Relaxed structures from a DFT study of Cu at the Σ13 (510)[001] symmetric tilt grain boundary in bcc Mo

They can include metastable forms and reference structures, such as a clean host or a free molecule. Learned potentials proposed many of the starting structures, and made any amorphous part.

A slab (1 Cu and 125 Mo atoms), relaxed in r2SCAN with the first 18 atoms held:
126
Lattice="4.7262 8.0329 0 -4.7262 8.0329 0 0 0 38.15" pbc="T T F"
Mo -0.001 0.581 16.855
Mo -1.576 8.614 16.855
Mo 1.574 8.614 16.855
Mo -0.001 3.778 17.191
Mo -1.576 11.811 17.191
Mo 1.574 11.811 17.191
Mo -3.152 6.834 18.464
Mo -0.001 6.834 18.464
Mo 3.15 6.834 18.464
Mo -3.152 9.975 18.459
Mo -0.001 9.975 18.459
Mo 3.15 9.975 18.459
Mo -0.001 3.777 19.731
Mo -1.576 11.81 19.731
Mo 1.574 11.81 19.731
Mo -0.001 0.579 20.065
Mo -1.576 8.612 20.065
Mo 1.574 8.612 20.065
Mo -1.576 4.218 6.504
Mo 1.575 4.219 6.504
Mo -0.001 12.251 6.504
Mo -1.575 7.397 7.107
Mo 1.575 7.393 7.107
Mo -0.002 15.429 7.107
Mo -0.001 2.527 7.526
Mo -1.576 10.56 7.527
Mo 1.575 10.56 7.526
Mo -3.152 5.578 8.118
Mo -0.001 5.577 8.118
Mo 3.15 5.577 8.118
Mo -3.152 8.632 8.733
Mo -0.001 8.632 8.733
Mo 3.15 8.632 8.733
Mo -1.576 3.69 9.406
Mo 1.575 3.689 9.406
Mo -0.001 11.723 9.406
Mo -1.576 6.794 10.053
Mo 1.575 6.794 10.054
Mo -0.001 14.827 10.054
Mo -0.001 1.839 10.616
Mo -1.576 9.872 10.615
Mo 1.575 9.872 10.616
Mo -0.001 4.946 11.225
Mo -1.576 12.979 11.225
Mo 1.575 12.979 11.225
Mo -3.152 8.028 11.869
Mo -0.001 8.028 11.87
Mo 3.15 8.028 11.87
Mo -1.576 3.087 12.463
Mo 1.575 3.087 12.464
Mo -0.001 11.12 12.463
Mo -1.576 6.18 13.14
Mo 1.575 6.18 13.14
Mo -0.001 14.213 13.14
Mo -0.001 1.227 13.718
Mo -1.576 9.26 13.718
Mo 1.574 9.26 13.718
Mo -0.001 4.349 14.279
Mo -1.576 12.382 14.279
Mo 1.575 12.382 14.279
Mo -3.152 7.411 15.007
Mo -0.001 7.411 15.007
Mo 3.15 7.412 15.007
Mo -3.152 10.495 15.479
Mo -0.001 10.495 15.478
Mo 3.15 10.495 15.478
Mo -1.576 5.632 16.269
Mo 1.575 5.632 16.268
Mo -0.001 13.665 16.269
Mo -1.576 5.63 20.655
Mo 1.575 5.63 20.654
Mo -0.002 13.664 20.655
Mo -3.152 10.497 21.433
Mo -0.002 10.498 21.439
Mo 3.151 10.498 21.439
Mo -3.152 7.411 21.915
Mo -0.001 7.411 21.909
Mo 3.15 7.411 21.909
Mo -0.001 4.35 22.644
Mo -1.576 12.383 22.644
Mo 1.575 12.382 22.635
Mo 0 1.226 23.198
Mo -1.577 9.259 23.198
Mo 1.575 9.26 23.196
Mo -1.578 6.184 23.794
Mo 1.575 6.185 23.795
Mo 0 14.217 23.794
Mo -1.575 3.096 24.466
Mo 1.575 3.097 24.456
Mo -0.002 11.129 24.466
Mo -0.001 8.028 25.034
Mo 3.15 8.028 25.034
Mo -3.152 8.037 25.056
Mo 0 4.946 25.688
Mo -1.577 12.979 25.688
Mo 1.575 12.986 25.668
Mo -0.001 1.853 26.298
Mo -1.576 9.886 26.298
Mo 1.575 9.888 26.3
Mo -1.577 6.8 26.908
Mo 1.575 6.802 26.918
Mo 0 14.833 26.908
Mo -1.587 3.705 27.534
Mo 1.575 3.695 27.541
Mo 0.009 11.738 27.534
Mo 0 8.65 28.111
Mo 3.15 8.65 28.111
Mo -3.152 8.653 28.152
Mo -3.152 5.542 28.735
Mo 0.008 5.541 28.744
Mo 3.141 5.541 28.744
Mo -0.035 2.476 29.409
Mo -1.542 10.508 29.409
Mo 1.575 10.47 29.454
Mo -1.56 7.427 30.016
Mo 1.575 7.415 30.045
Mo -0.017 15.46 30.016
Mo 1.575 4.323 30.648
Mo -1.589 4.401 30.609
Mo 0.012 12.434 30.609
Cu -3.152 9.263 31.044
Mo -0.096 9.284 31.048
Mo 3.245 9.284 31.048
Mo 0.03 6.06 31.627
Mo 3.119 6.06 31.627
Mo -3.152 6.205 31.61

A slab (1 Cu and 125 Mo atoms), relaxed in r2SCAN with the first 18 atoms held:
126
Lattice="4.7262 8.0329 0 -4.7262 8.0329 0 0 0 38.15" pbc="T T F"
Mo -0.001 0.581 16.855
Mo -1.576 8.614 16.855
Mo 1.574 8.614 16.855
Mo -0.001 3.778 17.191
Mo -1.576 11.811 17.191
Mo 1.574 11.811 17.191
Mo -3.152 6.834 18.464
Mo -0.001 6.834 18.464
Mo 3.15 6.834 18.464
Mo -3.152 9.975 18.459
Mo -0.001 9.975 18.459
Mo 3.15 9.975 18.459
Mo -0.001 3.777 19.731
Mo -1.576 11.81 19.731
Mo 1.574 11.81 19.731
Mo -0.001 0.579 20.065
Mo -1.576 8.612 20.065
Mo 1.574 8.612 20.065
Mo -1.577 4.216 6.505
Mo 1.574 4.218 6.505
Mo -0.001 12.25 6.505
Mo -1.576 7.395 7.108
Mo 1.574 7.391 7.107
Mo -0.002 15.427 7.108
Mo -0.001 2.525 7.527
Mo -1.577 10.558 7.527
Mo 1.574 10.558 7.527
Mo -3.152 5.576 8.118
Mo -0.001 5.576 8.118
Mo 3.15 5.576 8.119
Mo -3.152 8.631 8.733
Mo -0.001 8.631 8.733
Mo 3.15 8.631 8.733
Mo -1.577 3.689 9.407
Mo 1.574 3.688 9.407
Mo -0.001 11.721 9.407
Mo -1.577 6.792 10.054
Mo 1.574 6.793 10.054
Mo -0.001 14.825 10.054
Mo -0.001 1.838 10.616
Mo -1.577 9.871 10.616
Mo 1.574 9.871 10.616
Mo -0.001 4.945 11.226
Mo -1.577 12.978 11.225
Mo 1.574 12.978 11.225
Mo -3.152 8.027 11.87
Mo -0.001 8.027 11.87
Mo 3.15 8.027 11.87
Mo -1.577 3.086 12.464
Mo 1.574 3.086 12.464
Mo -0.001 11.119 12.464
Mo -1.576 6.179 13.14
Mo 1.574 6.179 13.14
Mo -0.001 14.212 13.14
Mo -0.001 1.226 13.718
Mo -1.577 9.259 13.719
Mo 1.574 9.259 13.719
Mo -0.001 4.348 14.279
Mo -1.577 12.381 14.279
Mo 1.574 12.381 14.279
Mo -3.152 7.411 15.007
Mo -0.001 7.411 15.007
Mo 3.15 7.411 15.007
Mo -3.152 10.494 15.478
Mo -0.001 10.495 15.479
Mo 3.15 10.495 15.478
Mo -1.576 5.631 16.269
Mo 1.574 5.631 16.269
Mo -0.001 13.665 16.269
Mo -1.576 5.63 20.657
Mo 1.574 5.63 20.657
Mo -0.001 13.664 20.655
Mo -3.152 10.499 21.437
Mo -0.001 10.498 21.436
Mo 3.15 10.499 21.437
Mo -3.152 7.412 21.913
Mo -0.001 7.41 21.907
Mo 3.15 7.412 21.913
Mo -0.001 4.35 22.644
Mo -1.576 12.383 22.639
Mo 1.574 12.383 22.639
Mo -0.001 1.228 23.192
Mo -1.577 9.261 23.201
Mo 1.575 9.261 23.201
Mo -1.576 6.185 23.798
Mo 1.574 6.185 23.798
Mo -0.001 14.219 23.794
Mo -1.576 3.098 24.461
Mo 1.574 3.098 24.461
Mo -0.001 11.132 24.461
Mo -3.152 8.031 25.039
Mo -0.001 8.029 25.029
Mo 3.149 8.031 25.04
Mo -0.001 4.955 25.696
Mo -1.576 12.982 25.68
Mo 1.574 12.982 25.68
Mo -0.001 1.863 26.291
Mo -1.575 9.886 26.302
Mo 1.573 9.886 26.302
Mo -1.572 6.797 26.921
Mo 1.569 6.797 26.921
Mo -0.001 14.84 26.919
Mo -1.577 3.71 27.533
Mo 1.574 3.71 27.533
Mo -0.001 11.737 27.538
Mo -0.001 8.642 28.097
Mo -3.156 8.662 28.108
Mo 3.154 8.662 28.108
Mo -3.154 5.546 28.745
Mo 3.151 5.546 28.745
Mo -0.001 5.549 28.8
Mo -0.001 2.463 29.429
Mo -1.562 10.49 29.423
Mo 1.56 10.49 29.423
Mo -1.599 7.463 30.02
Mo 1.597 7.463 30.021
Mo -0.001 15.451 30.061
Mo -1.638 4.346 30.567
Mo 1.636 4.346 30.567
Mo -0.001 12.435 30.618
Mo -3.179 9.282 31.045
Mo 3.177 9.282 31.045
Mo -0.001 9.154 31.062
Mo -3.097 6.088 31.644
Mo 3.095 6.088 31.644
Cu -0.001 6.157 31.588

A slab (1 Cu and 126 Mo atoms), relaxed in r2SCAN with the first 18 atoms held:
127
Lattice="4.7262 8.0329 0 -4.7262 8.0329 0 0 0 38.15" pbc="T T F"
Mo -0.001 0.581 16.855
Mo -1.576 8.614 16.855
Mo 1.574 8.614 16.855
Mo -0.001 3.778 17.191
Mo -1.576 11.811 17.191
Mo 1.574 11.811 17.191
Mo -3.152 6.834 18.464
Mo -0.001 6.834 18.464
Mo 3.15 6.834 18.464
Mo -3.152 9.975 18.459
Mo -0.001 9.975 18.459
Mo 3.15 9.975 18.459
Mo -0.001 3.777 19.731
Mo -1.576 11.81 19.731
Mo 1.574 11.81 19.731
Mo -0.001 0.579 20.065
Mo -1.576 8.612 20.065
Mo 1.574 8.612 20.065
Mo -1.577 4.217 6.505
Mo 1.574 4.218 6.506
Mo -0.001 12.25 6.505
Mo -1.576 7.396 7.108
Mo 1.574 7.392 7.108
Mo -0.002 15.428 7.108
Mo -0.001 2.526 7.527
Mo -1.577 10.559 7.527
Mo 1.574 10.559 7.527
Mo -3.152 5.577 8.118
Mo -0.001 5.577 8.119
Mo 3.15 5.577 8.119
Mo -3.152 8.631 8.734
Mo -0.001 8.632 8.734
Mo 3.15 8.632 8.734
Mo -1.577 3.689 9.407
Mo 1.574 3.689 9.407
Mo -0.001 11.722 9.407
Mo -1.577 6.793 10.054
Mo 1.574 6.793 10.054
Mo -0.001 14.826 10.054
Mo -0.001 1.839 10.616
Mo -1.577 9.871 10.616
Mo 1.574 9.871 10.616
Mo -0.001 4.946 11.226
Mo -1.577 12.979 11.226
Mo 1.574 12.979 11.226
Mo -3.152 8.027 11.87
Mo -0.001 8.027 11.87
Mo 3.15 8.027 11.87
Mo -1.577 3.086 12.464
Mo 1.574 3.086 12.464
Mo -0.001 11.119 12.464
Mo -1.576 6.179 13.14
Mo 1.574 6.179 13.14
Mo -0.001 14.212 13.14
Mo -0.001 1.226 13.719
Mo -1.576 9.259 13.719
Mo 1.574 9.259 13.719
Mo -0.001 4.348 14.279
Mo -1.577 12.381 14.279
Mo 1.574 12.381 14.279
Mo -3.152 7.411 15.007
Mo -0.001 7.411 15.007
Mo 3.15 7.411 15.007
Mo -3.152 10.495 15.478
Mo -0.001 10.495 15.478
Mo 3.15 10.495 15.478
Mo -1.576 5.632 16.269
Mo 1.574 5.631 16.269
Mo -0.001 13.665 16.269
Mo -1.576 5.63 20.656
Mo 1.574 5.63 20.656
Mo -0.001 13.663 20.659
Mo -3.152 10.499 21.437
Mo -0.001 10.498 21.437
Mo 3.15 10.499 21.437
Mo -3.152 7.412 21.91
Mo -0.001 7.411 21.91
Mo 3.15 7.412 21.91
Mo -0.001 4.349 22.641
Mo -1.577 12.382 22.639
Mo 1.575 12.382 22.639
Mo -0.001 1.228 23.2
Mo -1.577 9.26 23.199
Mo 1.575 9.26 23.199
Mo -1.577 6.184 23.794
Mo 1.574 6.184 23.794
Mo -0.001 14.217 23.798
Mo -1.576 3.097 24.466
Mo 1.574 3.097 24.466
Mo -0.001 11.129 24.464
Mo -3.151 8.031 25.037
Mo -0.001 8.029 25.034
Mo 3.149 8.031 25.037
Mo -0.001 4.947 25.683
Mo -1.577 12.981 25.676
Mo 1.574 12.981 25.676
Mo -0.001 1.857 26.303
Mo -1.577 9.889 26.302
Mo 1.574 9.889 26.302
Mo -1.576 6.798 26.91
Mo 1.573 6.798 26.91
Mo -0.001 14.835 26.913
Mo -0.001 11.737 27.541
Mo -1.58 3.702 27.553
Mo 1.578 3.702 27.553
Mo -0.001 8.649 28.106
Mo -3.148 8.655 28.115
Mo 3.145 8.655 28.115
Mo -0.001 5.548 28.748
Mo -3.16 5.555 28.733
Mo 3.157 5.555 28.733
Mo -0.001 2.447 29.424
Mo -1.571 10.487 29.433
Mo 1.569 10.487 29.433
Mo -1.564 7.423 30.029
Mo 1.562 7.423 30.03
Mo -0.001 15.482 30.029
Mo -1.621 4.401 30.634
Mo 1.619 4.401 30.634
Mo -0.001 12.435 30.61
Mo -3.124 9.236 31.091
Mo -0.002 9.201 31.059
Mo 3.121 9.238 31.091
Mo -0.001 5.996 31.675
Mo -3.163 6.123 31.653
Mo 3.161 6.122 31.653
Cu -0.001 3.071 32.099
